Relaxed surfaces of Nb7N6C3 (P-31m)

Miller indices refer to the conventional cell with roughly a = 5.4 Å, c = 7.3 Å. A slab's termination, or an adsorbate's site, needn't be the most stable one. Unless it was free, the lattice is the bulk crystal's, which may come from another functional.

A (2-1-12) slab with CN6Nb7 beyond the crystal's formula (13 C, 30 N and 35 Nb atoms), relaxed in r2SCAN:
78
Lattice="9.1993 0 0 0 9.3793 0 0 0 23.7383" pbc="T T F"
N 8.98 4.69 6.652
N 4.483 1.402 7.397
C 1.474 1.623 7.399
N 4.081 4.69 7.414
C 1.474 7.757 7.399
N 4.483 7.978 7.397
N 7.598 1.478 7.48
Nb 9.017 2.958 7.503
Nb 9.017 6.421 7.503
N 7.598 7.902 7.48
Nb 3.295 2.874 7.578
Nb 3.295 6.505 7.578
Nb 6.018 0 7.672
Nb 9.167 0 7.652
Nb 2.919 0 7.786
N 2.913 3.201 9.522
N 2.913 6.179 9.522
N 6.018 0 9.606
C 9.095 3.176 9.636
Nb 4.531 4.69 9.583
C 9.095 6.203 9.636
N 2.807 0 9.747
C 9.061 0 9.652
Nb 1.482 1.721 9.715
Nb 7.423 1.708 9.656
N 5.999 3.196 9.69
N 5.999 6.184 9.69
Nb 1.482 7.658 9.715
Nb 7.423 7.672 9.656
Nb 7.531 4.69 9.863
Nb 1.443 4.69 10.099
Nb 5.907 0 11.673
N 4.404 4.69 11.724
N 1.298 1.468 11.843
Nb 5.758 2.95 11.848
Nb 5.758 6.429 11.848
N 1.298 7.911 11.843
Nb 2.824 0 11.869
N 4.35 1.468 11.895
C 7.424 1.555 11.869
Nb 9.089 2.95 11.891
C 7.424 4.69 11.869
Nb 9.089 6.429 11.891
C 7.424 7.824 11.869
N 4.35 7.911 11.895
N 1.244 4.69 12.014
Nb 8.941 0 12.065
Nb 4.205 4.69 13.639
Nb 7.316 4.69 13.876
N 2.841 0 13.991
Nb 4.166 1.721 14.023
N 8.848 3.196 14.048
N 8.848 6.184 14.048
Nb 4.166 7.658 14.023
C 5.787 0 14.086
N 8.83 0 14.132
Nb 7.424 1.708 14.082
C 5.753 3.176 14.102
C 5.753 6.203 14.102
Nb 7.424 7.672 14.082
N 2.735 3.201 14.216
Nb 1.117 4.69 14.156
N 2.735 6.179 14.216
Nb 2.729 0 15.953
Nb 5.681 0 16.086
Nb 8.829 0 16.067
Nb 2.353 2.874 16.16
Nb 5.83 2.958 16.236
Nb 5.83 6.421 16.236
Nb 2.353 6.505 16.16
N 1.166 1.402 16.341
N 7.25 1.478 16.258
C 4.174 1.623 16.34
N 1.567 4.69 16.325
C 4.174 7.757 16.34
N 7.25 7.902 16.258
N 1.166 7.978 16.341
N 5.867 4.69 17.086

A (2-1-12) slab (15 C, 30 N and 35 Nb atoms), relaxed in r2SCAN:
80
Lattice="9.1993 0 0 0 9.3793 0 0 0 23.7383" pbc="T T F"
N 4.401 1.429 7.348
C 1.483 4.69 7.346
N 4.401 7.95 7.348
C 1.426 1.547 7.423
C 1.426 7.832 7.423
N 7.575 1.477 7.546
N 7.764 4.69 7.533
N 7.575 7.902 7.546
Nb 5.757 0 7.637
Nb 9.065 0 7.628
Nb 3.085 3.086 7.609
Nb 9.119 3.11 7.565
Nb 3.085 6.293 7.609
Nb 9.119 6.269 7.565
N 4.319 4.69 7.695
Nb 2.885 0 7.759
N 2.883 3.175 9.527
Nb 7.492 4.69 9.496
N 2.883 6.204 9.527
N 5.995 0 9.601
C 9.04 0 9.637
Nb 7.372 1.722 9.611
C 9.042 3.134 9.609
C 9.042 6.245 9.609
Nb 7.372 7.658 9.611
N 2.799 0 9.741
Nb 4.577 4.69 9.739
Nb 1.433 1.649 9.758
N 5.947 3.189 9.752
Nb 1.346 4.69 9.824
N 5.947 6.191 9.752
Nb 1.433 7.73 9.758
Nb 5.9 0 11.715
N 1.273 1.467 11.83
Nb 8.993 3.052 11.778
N 4.407 4.69 11.838
Nb 8.993 6.327 11.778
N 1.273 7.912 11.83
Nb 2.824 0 11.869
N 4.375 1.467 11.908
C 7.424 1.544 11.869
N 1.241 4.69 11.9
C 7.424 4.69 11.869
C 7.424 7.835 11.869
N 4.375 7.912 11.908
Nb 8.947 0 12.024
Nb 5.855 3.052 11.96
Nb 5.855 6.327 11.96
Nb 4.302 4.69 13.914
N 2.849 0 13.997
Nb 4.215 1.649 13.98
N 8.9 3.189 13.986
Nb 1.071 4.69 14
N 8.9 6.191 13.986
Nb 4.215 7.73 13.98
C 5.808 0 14.101
N 8.852 0 14.138
Nb 7.475 1.722 14.127
C 5.805 3.134 14.129
C 5.805 6.245 14.129
Nb 7.475 7.658 14.127
N 2.765 3.175 14.211
Nb 7.356 4.69 14.243
N 2.765 6.204 14.211
Nb 2.764 0 15.979
N 1.329 4.69 16.043
Nb 5.782 0 16.11
Nb 9.09 0 16.101
Nb 2.563 3.086 16.129
Nb 2.563 6.293 16.129
N 7.273 1.477 16.192
Nb 5.728 3.11 16.173
N 7.084 4.69 16.205
Nb 5.728 6.269 16.173
N 7.273 7.902 16.192
C 4.222 1.547 16.315
C 4.222 7.832 16.315
N 1.247 1.429 16.391
C 4.165 4.69 16.393
N 1.247 7.95 16.391

A (2-1-12) slab with CN2Nb3 beyond the crystal's formula (16 C, 32 N and 38 Nb atoms), relaxed in r2SCAN:
86
Lattice="9.1993 0 0 0 9.3793 0 0 0 25.927" pbc="T T F"
N 4.476 0 6.744
N 9.059 4.69 6.671
C 1.345 1.535 7.46
N 7.49 1.524 7.487
Nb 8.991 2.955 7.502
Nb 8.991 6.424 7.502
C 1.345 7.844 7.46
N 7.49 7.855 7.487
Nb 2.76 0 7.639
Nb 6.11 0 7.628
Nb 9.025 0 7.682
N 5.97 0 9.611
Nb 1.601 1.821 9.628
C 9.045 3.156 9.609
N 2.905 3.281 9.615
N 2.905 6.098 9.614
C 9.045 6.223 9.609
Nb 1.602 7.558 9.628
N 2.816 0 9.663
C 8.975 0 9.668
Nb 7.377 1.711 9.698
Nb 7.377 7.669 9.698
N 5.942 3.233 9.756
N 5.942 6.147 9.757
Nb 4.308 4.689 9.925
Nb 7.451 4.69 9.888
Nb 1.398 4.69 9.984
Nb 2.755 0 11.708
Nb 5.88 0 11.725
Nb 8.944 0 11.832
N 1.325 1.48 11.771
Nb 9.093 2.955 11.843
N 4.414 4.69 11.846
Nb 9.093 6.424 11.842
N 1.325 7.899 11.771
C 7.412 1.564 11.852
Nb 5.794 3 11.924
N 1.179 4.69 11.912
C 7.428 4.69 11.863
Nb 5.794 6.38 11.924
C 7.412 7.815 11.852
N 4.382 1.478 11.968
N 4.381 7.901 11.968
N 2.875 0 14.015
Nb 7.46 1.69 14.003
N 8.872 3.212 13.959
N 8.872 6.168 13.959
Nb 7.46 7.689 14.003
C 5.825 0 14.064
N 8.84 0 14.081
Nb 4.161 1.734 14.085
C 5.842 3.125 14.075
Nb 4.309 4.69 14.095
C 5.842 6.254 14.075
Nb 4.161 7.645 14.085
N 2.729 3.209 14.156
Nb 1.3 4.69 14.219
Nb 7.373 4.69 14.202
N 2.729 6.17 14.156
Nb 2.656 0 15.943
Nb 5.803 0 16.039
Nb 8.946 0 16.002
N 7.312 1.457 16.171
Nb 5.877 2.979 16.229
Nb 5.876 6.4 16.229
N 7.312 7.922 16.17
N 1.149 1.409 16.312
C 4.209 1.533 16.318
Nb 2.453 2.868 16.299
N 1.238 4.69 16.264
C 4.278 4.69 16.259
N 7.283 4.69 16.316
Nb 2.453 6.511 16.299
C 4.208 7.846 16.318
N 1.149 7.971 16.313
Nb 4.229 4.69 18.245
Nb 1.294 4.69 18.288
Nb 7.144 4.69 18.299
Nb 4.263 1.735 18.425
N 5.764 3.165 18.44
N 5.763 6.214 18.44
Nb 4.263 7.645 18.425
C 2.709 3.155 18.467
C 2.709 6.225 18.467
N 8.778 4.689 19.183
N 4.195 0 19.256

A (2-1-12) slab with C3N4Nb7 beyond the crystal's formula (15 C, 28 N and 35 Nb atoms), relaxed in r2SCAN:
78
Lattice="9.1993 0 0 0 9.3793 0 0 0 23.7383" pbc="T T F"
C 1.127 4.69 7.207
N 4.38 1.443 7.334
N 4.38 7.936 7.334
N 7.522 1.482 7.496
C 1.433 1.555 7.476
N 4.205 4.69 7.546
C 1.433 7.824 7.476
N 7.522 7.898 7.496
Nb 3.17 2.976 7.56
Nb 9.191 2.964 7.554
Nb 3.17 6.403 7.56
Nb 9.191 6.416 7.554
Nb 5.961 0 7.671
Nb 9.081 0 7.691
Nb 2.919 0 7.777
N 2.908 3.2 9.536
N 2.908 6.179 9.536
N 5.987 0 9.6
C 9.057 3.135 9.648
Nb 4.5 4.69 9.626
C 9.057 6.244 9.648
N 2.815 0 9.748
C 9.03 0 9.672
Nb 1.485 1.702 9.734
Nb 7.39 1.721 9.653
N 5.972 3.209 9.724
N 5.972 6.17 9.724
Nb 1.485 7.678 9.734
Nb 7.39 7.658 9.653
Nb 7.495 4.69 9.844
Nb 1.36 4.69 9.915
Nb 5.911 0 11.705
N 1.303 1.47 11.844
Nb 9.09 2.966 11.836
N 4.424 4.69 11.818
Nb 9.09 6.414 11.836
N 1.303 7.909 11.844
Nb 2.824 0 11.869
N 4.346 1.47 11.895
C 7.424 1.559 11.869
Nb 5.757 2.966 11.902
N 1.224 4.69 11.92
C 7.424 4.69 11.869
Nb 5.757 6.414 11.902
C 7.424 7.82 11.869
N 4.346 7.909 11.895
Nb 8.937 0 12.033
Nb 4.288 4.69 13.823
Nb 7.352 4.69 13.894
N 2.834 0 13.99
Nb 4.163 1.702 14.004
N 8.875 3.209 14.014
N 8.875 6.17 14.014
Nb 4.163 7.678 14.004
C 5.817 0 14.066
N 8.861 0 14.138
Nb 7.458 1.721 14.085
C 5.79 3.135 14.09
Nb 1.149 4.69 14.112
C 5.79 6.244 14.09
Nb 7.458 7.658 14.085
N 2.74 3.2 14.203
N 2.74 6.179 14.203
Nb 2.729 0 15.962
Nb 5.767 0 16.047
Nb 8.887 0 16.067
N 7.326 1.482 16.242
Nb 2.479 2.976 16.178
Nb 5.656 2.964 16.184
N 1.443 4.69 16.192
Nb 2.479 6.403 16.178
Nb 5.656 6.416 16.184
N 7.326 7.898 16.242
C 4.215 1.555 16.262
C 4.215 7.824 16.262
N 1.268 1.443 16.404
N 1.268 7.936 16.404
C 4.521 4.69 16.531

A (2-1-12) slab with C2 beyond the crystal's formula (17 C, 30 N and 35 Nb atoms), relaxed in r2SCAN:
82
Lattice="9.1993 0 0 0 9.3793 0 0 0 27.9126" pbc="T T F"
C 0.368 0.56 8.316
C 8.753 8.987 8.436
N 2.891 3.316 9.347
N 2.866 6.168 9.452
C 9.081 6.249 9.535
N 6.282 0.009 9.592
Nb 7.394 1.719 9.624
Nb 1.692 1.796 9.584
C 9.097 3.137 9.554
N 6.022 3.195 9.59
N 5.999 6.156 9.587
Nb 1.628 7.636 9.587
Nb 7.372 7.651 9.608
N 2.686 0.006 9.667
Nb 4.359 4.702 9.725
Nb 7.594 4.688 9.784
Nb 1.352 4.711 9.891
N 1.314 1.482 11.548
N 1.308 7.894 11.536
Nb 5.975 9.377 11.61
C 7.51 1.542 11.706
Nb 5.803 2.979 11.748
N 4.409 4.688 11.67
C 7.498 7.837 11.703
Nb 2.988 9.375 11.672
N 4.398 1.499 11.788
Nb 9.124 2.949 11.848
N 1.226 4.697 11.844
C 7.478 4.69 11.764
Nb 5.793 6.394 11.767
N 4.398 7.884 11.797
Nb 9.096 6.426 11.857
Nb 9.057 9.378 12.134
Nb 4.296 4.692 13.779
N 2.819 0.003 13.857
Nb 7.4 1.642 13.927
C 5.83 3.146 13.95
N 8.887 3.223 13.911
N 8.888 6.157 13.916
Nb 7.39 7.737 13.928
C 5.83 0 13.956
Nb 4.27 1.642 13.985
N 2.772 3.222 13.997
Nb 1.23 4.69 13.956
N 2.773 6.156 14.002
C 5.829 6.233 13.963
Nb 4.259 7.737 13.986
Nb 7.364 4.687 14.133
N 8.841 9.376 14.055
Nb 2.603 0.002 15.779
N 7.262 1.496 16.115
Nb 2.563 2.953 16.056
Nb 5.867 2.985 16.145
N 1.235 4.682 16.068
C 4.182 4.689 16.149
Nb 2.536 6.431 16.064
N 7.262 7.88 16.124
Nb 8.672 0.004 16.241
C 4.162 1.542 16.21
N 7.251 4.691 16.242
Nb 5.857 6.4 16.165
C 4.15 7.837 16.206
Nb 5.685 0.003 16.303
N 1.152 1.485 16.377
N 1.146 7.898 16.365
Nb 1.108 4.669 18.021
Nb 4.065 4.692 18.129
Nb 7.3 4.678 18.187
N 8.974 9.373 18.245
Nb 0.832 1.743 18.325
Nb 4.288 1.728 18.304
N 5.661 3.224 18.326
N 5.638 6.184 18.323
Nb 0.768 7.583 18.328
Nb 4.266 7.66 18.289
N 5.378 9.37 18.321
C 2.579 3.131 18.377
C 2.563 6.242 18.359
N 8.794 3.212 18.461
N 8.769 6.063 18.565
C 2.906 0.392 19.477
C 2.093 8.82 19.597

A (2-1-12) slab with C3N2Nb9 beyond the crystal's formula (15 C, 26 N and 37 Nb atoms), relaxed in r2SCAN:
78
Lattice="9.1993 0 0 0 9.3793 0 0 0 27.9141" pbc="T T F"
C 2.991 3.09 9.378
C 2.977 6.214 9.361
C 2.988 9.371 9.404
N 5.966 6.141 9.53
N 9.141 6.229 9.468
Nb 4.324 1.506 9.617
N 9.048 3.246 9.595
Nb 4.483 7.641 9.62
Nb 1.413 7.773 9.606
N 0.033 9.37 9.63
Nb 1.351 1.606 9.652
Nb 1.475 4.65 9.687
Nb 4.368 4.707 9.735
Nb 7.672 4.942 9.738
N 4.42 1.449 11.554
Nb 8.958 9.315 11.569
C 1.324 1.568 11.672
Nb 8.78 3 11.735
Nb 2.949 6.319 11.679
Nb 8.967 6.311 11.732
C 1.392 7.828 11.661
N 4.472 7.845 11.689
N 7.428 1.498 11.816
Nb 2.97 3.083 11.765
C 1.348 4.661 11.754
N 4.457 4.691 11.775
N 7.473 4.661 11.797
Nb 6.035 6.269 11.759
N 7.44 7.855 11.813
Nb 2.916 9.365 11.909
Nb 5.985 0.001 12.018
Nb 1.307 1.541 13.829
C 8.993 3.106 13.941
Nb 1.337 4.671 13.919
N 2.888 6.16 13.875
N 5.937 6.235 13.931
Nb 1.497 7.681 13.899
N 2.904 9.376 13.94
N 5.932 0.003 13.975
C 9.017 0 13.957
Nb 7.339 1.699 14.015
N 2.899 3.145 13.983
N 5.948 3.219 14.04
Nb 4.418 4.69 13.957
Nb 7.499 4.708 13.995
C 9.042 6.273 13.973
Nb 7.529 7.839 14.086
Nb 2.85 9.378 15.896
Nb 5.92 0.014 16.005
N 1.396 1.525 16.101
N 1.363 4.718 16.117
N 4.379 4.688 16.139
Nb 5.866 6.296 16.149
N 1.408 7.882 16.098
N 4.363 1.534 16.225
Nb 2.801 3.11 16.156
Nb 5.887 3.061 16.235
Nb 9.068 3.069 16.183
C 7.488 4.719 16.16
Nb 0.056 6.379 16.179
C 7.512 7.811 16.242
Nb 9.077 0.065 16.346
C 7.444 1.551 16.253
N 4.415 7.93 16.36
Nb 1.164 4.438 18.176
Nb 4.467 4.672 18.179
Nb 7.361 4.729 18.227
N 8.803 0.01 18.284
Nb 7.423 1.606 18.308
Nb 4.353 1.739 18.294
N 8.987 6.133 18.32
Nb 7.485 7.774 18.262
Nb 4.511 7.873 18.297
N 2.87 3.238 18.384
N 8.894 3.151 18.446
C 5.848 0.008 18.51
C 5.844 6.29 18.537
C 5.858 3.165 18.553
